Relaxed surfaces of SiNi7 (P4/mmm)

Miller indices refer to the conventional cell with roughly a = 3.5 Å, c = 13.9 Å. A slab's termination, or an adsorbate's site, needn't be the most stable one. Unless it was free, the lattice is the bulk crystal's, which may come from another functional.

A (114) slab (84 Ni and 12 Si atoms, net moment 44.9 μB), relaxed in r2SCAN:
96
Lattice="4.9169 0 0 0 17.0046 0 0 0 24.0369" pbc="T T F"
Ni 1.243 2.094 7.026
Ni 3.674 2.094 7.026
Ni 0 4.227 7.019
Ni 2.458 4.236 7.005
Ni 1.228 6.376 7.006
Ni 3.688 6.376 7.006
Ni 0 8.512 7.026
Ni 2.458 8.514 7
Ni 1.231 10.666 7.043
Ni 3.686 10.666 7.043
Si 0 12.784 7.037
Ni 2.458 12.753 7.048
Ni 0 16.985 7.014
Si 2.458 16.971 7.038
Ni 1.216 14.891 7.066
Ni 3.701 14.891 7.066
Ni 1.228 0.66 9.013
Ni 3.689 0.66 9.013
Ni 0 2.795 8.996
Ni 2.458 2.826 9.006
Ni 1.228 4.951 8.991
Ni 3.689 4.951 8.991
Ni 0 7.069 8.968
Ni 2.458 7.108 8.995
Ni 1.228 9.236 9.015
Ni 3.689 9.236 9.015
Ni 0 11.348 9.038
Si 2.458 11.326 8.995
Ni 1.235 13.455 9.036
Ni 3.682 13.455 9.036
Si 0 15.587 9.021
Ni 2.458 15.551 9.049
Ni 0 1.429 11.033
Ni 2.458 1.393 11.01
Ni 1.229 3.532 11.002
Ni 3.688 3.532 11.002
Ni 2.458 5.636 10.985
Ni 0 5.667 11.009
Ni 1.227 7.791 11.004
Ni 3.69 7.791 11.004
Si 0 9.89 11.006
Ni 2.458 9.922 11.008
Ni 1.231 12.033 11.026
Ni 3.686 12.033 11.026
Ni 0 14.15 11.017
Ni 1.225 16.268 11.025
Ni 3.692 16.268 11.025
Si 2.458 14.167 11.059
Ni 1.229 2.098 13.035
Ni 3.688 2.098 13.035
Ni 0 4.202 13.004
Ni 2.458 4.237 13.027
Ni 1.225 6.368 13.012
Ni 3.692 6.368 13.012
Ni 0 8.486 13.019
Si 2.458 8.469 12.978
Ni 1.231 10.602 13.011
Ni 3.686 10.602 13.011
Si 0 12.745 13.031
Ni 2.458 12.713 13.029
Ni 1.227 14.844 13.033
Ni 3.69 14.844 13.033
Ni 0 16.968 13.028
Ni 2.458 17 13.052
Ni 1.228 0.679 15.046
Ni 3.689 0.679 15.046
Ni 0 2.835 15.04
Ni 2.458 2.805 15.031
Ni 1.228 4.971 15.024
Ni 3.689 4.971 15.024
Si 0 7.048 15.016
Ni 2.458 7.084 14.988
Ni 1.235 9.181 15
Ni 3.682 9.181 15
Ni 0 11.287 14.999
Si 2.458 11.309 15.042
Ni 1.228 13.399 15.022
Ni 3.689 13.399 15.022
Ni 2.458 15.527 15.042
Ni 0 15.566 15.069
Ni 0 1.403 17.018
Ni 2.458 1.394 17.032
Ni 1.243 3.537 17.011
Ni 3.674 3.537 17.011
Ni 0 5.65 17.023
Si 2.458 5.665 16.999
Ni 1.216 7.745 16.971
Ni 3.701 7.745 16.971
Si 0 9.852 17
Ni 2.458 9.883 16.989
Ni 1.231 11.969 16.994
Ni 3.686 11.969 16.994
Ni 0 14.123 17.011
Ni 2.458 14.121 17.037
Ni 1.228 16.259 17.031
Ni 3.688 16.259 17.031

A (113) slab (70 Ni and 10 Si atoms, net moment 37.4 μB), relaxed in r2SCAN with the first 32 atoms held:
80
Lattice="4.9169 0 0 2.4585 15.7114 0 0 0 24.5735" pbc="T T F"
Ni 3.688 11.672 10.246
Ni 6.146 11.672 10.246
Si 2.458 9.554 10.512
Ni 4.917 9.58 10.526
Ni 1.229 7.476 10.8
Ni 3.688 7.476 10.8
Ni 4.917 5.326 11.049
Ni 2.458 5.368 11.071
Ni 1.229 3.239 11.332
Ni 3.688 3.239 11.332
Ni 4.917 1.11 11.592
Ni 2.458 1.153 11.614
Ni 3.688 14.714 11.863
Ni 6.146 14.714 11.863
Ni 4.917 12.611 12.137
Si 2.458 12.636 12.151
Ni 3.688 10.518 12.417
Ni 6.146 10.518 12.417
Ni 2.458 8.426 12.697
Si 4.917 8.4 12.683
Ni 1.229 6.322 12.97
Ni 3.688 6.322 12.97
Ni 2.458 4.172 13.219
Ni 4.917 4.214 13.242
Ni 1.229 2.085 13.502
Ni 3.688 2.085 13.502
Ni 0 -0.001 13.785
Ni 4.917 15.668 13.762
Ni 3.688 13.56 14.034
Ni 6.146 13.56 14.034
Ni 2.458 11.457 14.308
Si 4.917 11.482 14.322
Ni 1.226 5.467 7.101
Ni 3.691 5.467 7.101
Ni 2.458 3.393 7.289
Ni 4.917 3.396 7.285
Ni 1.219 1.292 7.563
Ni 3.698 1.292 7.563
Si 2.458 14.899 7.832
Ni 4.917 14.915 7.812
Ni 3.702 12.847 8.111
Ni 6.132 12.847 8.111
Ni 2.458 10.738 8.374
Si 4.917 10.76 8.352
Ni 3.687 8.678 8.632
Ni 6.147 8.678 8.632
Ni 2.458 6.579 8.841
Ni 4.917 6.574 8.881
Ni 1.234 4.42 9.172
Ni 3.683 4.42 9.172
Ni 2.458 2.26 9.432
Ni 4.917 2.29 9.443
Ni 1.232 0.138 9.705
Ni 3.685 0.138 9.705
Ni 2.458 13.753 9.992
Si 4.917 13.783 9.971
Ni 3.693 9.366 14.575
Ni 6.141 9.366 14.575
Ni 4.917 7.283 14.843
Si 2.458 7.256 14.862
Ni 1.229 5.184 15.118
Ni 3.688 5.184 15.118
Ni 4.917 3.013 15.398
Ni 2.458 3.05 15.402
Ni 1.231 0.861 15.7
Ni 3.686 0.861 15.7
Ni 2.458 14.492 15.922
Ni 4.917 14.494 15.968
Ni 3.689 12.37 16.179
Ni 6.145 12.37 16.179
Si 2.458 10.283 16.477
Ni 4.917 10.313 16.451
Ni 3.675 8.206 16.717
Ni 6.159 8.206 16.717
Ni 2.458 6.142 17.009
Si 4.917 6.152 16.994
Ni 1.218 4.057 17.274
Ni 3.699 4.057 17.274
Ni 2.458 1.98 17.45
Ni 4.917 1.973 17.47

A (001) slab (14 Ni and 2 Si atoms, net moment 7.1 μB), relaxed in r2SCAN with the first 8 atoms held:
16
Lattice="3.4768 0 0 0 3.4768 0 0 0 26.1531" pbc="T T F"
Si 0 0 10.481
Ni 1.738 1.738 10.452
Ni 1.738 0 12.181
Ni 0 1.738 12.181
Ni 1.738 1.738 13.914
Ni 0 0 13.962
Ni 1.738 0 15.672
Ni 0 1.738 15.672
Ni 1.738 1.738 6.937
Si 0 0 7.136
Ni 1.738 0 8.716
Ni 0 1.738 8.716
Ni 0 0 17.424
Ni 1.738 1.738 17.44
Ni 1.738 0 19.103
Ni 0 1.738 19.103

A (112) slab (70 Ni and 10 Si atoms, net moment 37.1 μB), relaxed in r2SCAN:
80
Lattice="4.9169 0 0 0 14.7183 0 0 0 25.5816" pbc="T T F"
Ni 1.261 2.749 7.136
Ni 3.656 2.749 7.136
Ni 0 0.778 7.624
Si 2.458 0.757 7.637
Ni 0 8.113 7.656
Ni 2.458 8.15 7.657
Ni 1.231 6.122 8.134
Ni 3.686 6.122 8.134
Ni 1.214 13.514 8.218
Ni 3.703 13.514 8.218
Ni 0 4.093 8.701
Ni 2.458 4.122 8.715
Si 0 11.494 8.743
Ni 2.458 11.469 8.746
Ni 1.216 9.481 9.245
Ni 3.701 9.481 9.245
Ni 1.231 2.016 9.352
Ni 3.686 2.016 9.352
Si 0 0.001 9.928
Ni 0 7.379 9.878
Ni 2.458 7.352 9.865
Ni 2.458 14.695 9.942
Ni 1.227 5.291 10.467
Ni 3.69 5.291 10.467
Ni 1.238 12.668 10.496
Ni 3.679 12.668 10.496
Ni 0 10.638 11.04
Si 2.458 10.6 11.019
Ni 2.458 3.243 11.058
Ni 0 3.286 11.073
Ni 1.232 8.601 11.608
Ni 3.685 8.601 11.608
Ni 1.224 1.203 11.652
Ni 3.693 1.203 11.652
Ni 0 6.511 12.183
Ni 2.458 6.558 12.187
Ni 0 13.876 12.221
Si 2.458 13.908 12.248
Ni 1.229 4.485 12.791
Ni 3.688 4.485 12.791
Ni 1.229 11.844 12.791
Ni 3.688 11.844 12.791
Si 0 9.78 13.333
Ni 0 2.412 13.394
Ni 2.458 2.458 13.398
Ni 2.458 9.812 13.361
Ni 1.235 7.767 13.93
Ni 3.682 7.767 13.93
Ni 1.226 0.368 13.973
Ni 3.691 0.368 13.973
Ni 0 5.727 14.524
Ni 2.458 5.683 14.509
Ni 2.458 13.05 14.542
Si 0 13.088 14.563
Ni 1.231 3.679 15.115
Ni 3.686 3.679 15.115
Ni 1.221 11.019 15.086
Ni 3.696 11.019 15.086
Ni 0 8.993 15.639
Ni 0 1.617 15.716
Ni 2.458 1.59 15.703
Si 2.458 8.968 15.653
Ni 1.227 6.953 16.229
Ni 3.69 6.953 16.229
Ni 1.243 14.206 16.337
Ni 3.674 14.206 16.337
Ni 0 12.219 16.836
Si 2.458 12.194 16.838
Ni 0 4.848 16.867
Ni 2.458 4.876 16.881
Ni 1.228 2.847 17.447
Ni 3.689 2.847 17.447
Ni 1.244 10.174 17.363
Ni 3.672 10.174 17.363
Ni 0 0.819 17.924
Ni 2.458 0.857 17.926
Si 0 8.213 17.945
Ni 2.458 8.191 17.958
Ni 1.198 6.22 18.445
Ni 3.719 6.22 18.445
